Relaxed crystal structures

Hg2ZnCl4 (Pnma), relaxed in r2SCAN+rVV10:
{"group": "Pnma", "cell": {"a": 19.006, "b": 7.325, "c": 5.729}, "sites": [["Hg", "4c", 0.3055, 0.25, 0.2924], ["Hg", "4c", 0.4043, 0.25, -0.0111], ["Zn", "4c", 0.1129, 0.25, 0.3426], ["Cl", "4c", 0.0312, 0.25, 0.6306], ["Cl", "4c", 0.2116, 0.25, 0.5876], ["Cl", "8d", 0.1141, 0.9995, 0.1228]]}

Cs2GeICl3 (Pnma), relaxed in r2SCAN+rVV10:
{"group": "Pnma", "cell": {"a": 17.886, "b": 7.633, "c": 7.626}, "sites": [["Cs", "4c", 0.3775, 0.25, 0.5026], ["Cs", "4c", 0.1073, 0.25, 0.4893], ["Ge", "4c", 0.2604, 0.25, 0.0018], ["Cl", "4c", 0.4032, 0.25, -0.002], ["I", "4c", 0.0834, 0.25, -0.0098], ["Cl", "8d", 0.2558, 0.0231, 0.2154]]}

Cs2HgBr3Cl (Pnma), relaxed in r2SCAN+rVV10:
{"group": "Pnma", "cell": {"a": 10.076, "b": 7.806, "c": 13.655}, "sites": [["Cs", "4c", 0.123, 0.25, 0.0884], ["Cs", "4c", 0.9817, 0.25, 0.6625], ["Hg", "4c", 0.2148, 0.25, 0.4212], ["Cl", "4c", 0.9689, 0.25, 0.4082], ["Br", "4c", 0.3278, 0.25, 0.5961], ["Br", "8d", 0.3271, 0.9836, 0.339]]}

Cs2SiICl3 (Pnma), relaxed in r2SCAN+rVV10:
{"group": "Pnma", "cell": {"a": 17.994, "b": 7.724, "c": 7.515}, "sites": [["Cs", "4c", 0.3776, 0.25, 0.4992], ["Cs", "4c", 0.1089, 0.25, 0.4637], ["Si", "4c", 0.2771, 0.25, -0.0208], ["Cl", "4c", 0.4075, 0.25, 0.0009], ["I", "4c", 0.0825, 0.25, 0.9635], ["Cl", "8d", 0.2629, 0.0387, 0.1747]]}

Cs2GeI2Cl2 (Cmcm), relaxed in r2SCAN+rVV10:
{"group": "Cmcm", "cell": {"a": 7.729, "b": 7.714, "c": 18.512}, "sites": [["Cs", "8f", 0, 0.2455, 0.1203], ["Ge", "4c", 0, 0.7605, 0.25], ["I", "8f", 0, 0.2551, 0.5861], ["Cl", "8g", 0.2255, 0.9707, 0.25]]}

Cs2GeICl3 (Pnma), relaxed in r2SCAN:
{"group": "Pnma", "cell": {"a": 18.226, "b": 7.758, "c": 7.738}, "sites": [["Cs", "4c", 0.3779, 0.25, 0.5039], ["Cs", "4c", 0.1081, 0.25, 0.4925], ["Ge", "4c", 0.2611, 0.25, 0.0046], ["Cl", "4c", 0.4, 0.25, 0.9971], ["I", "4c", 0.0833, 0.25, 0.994], ["Cl", "8d", 0.2566, 0.0264, 0.2132]]}
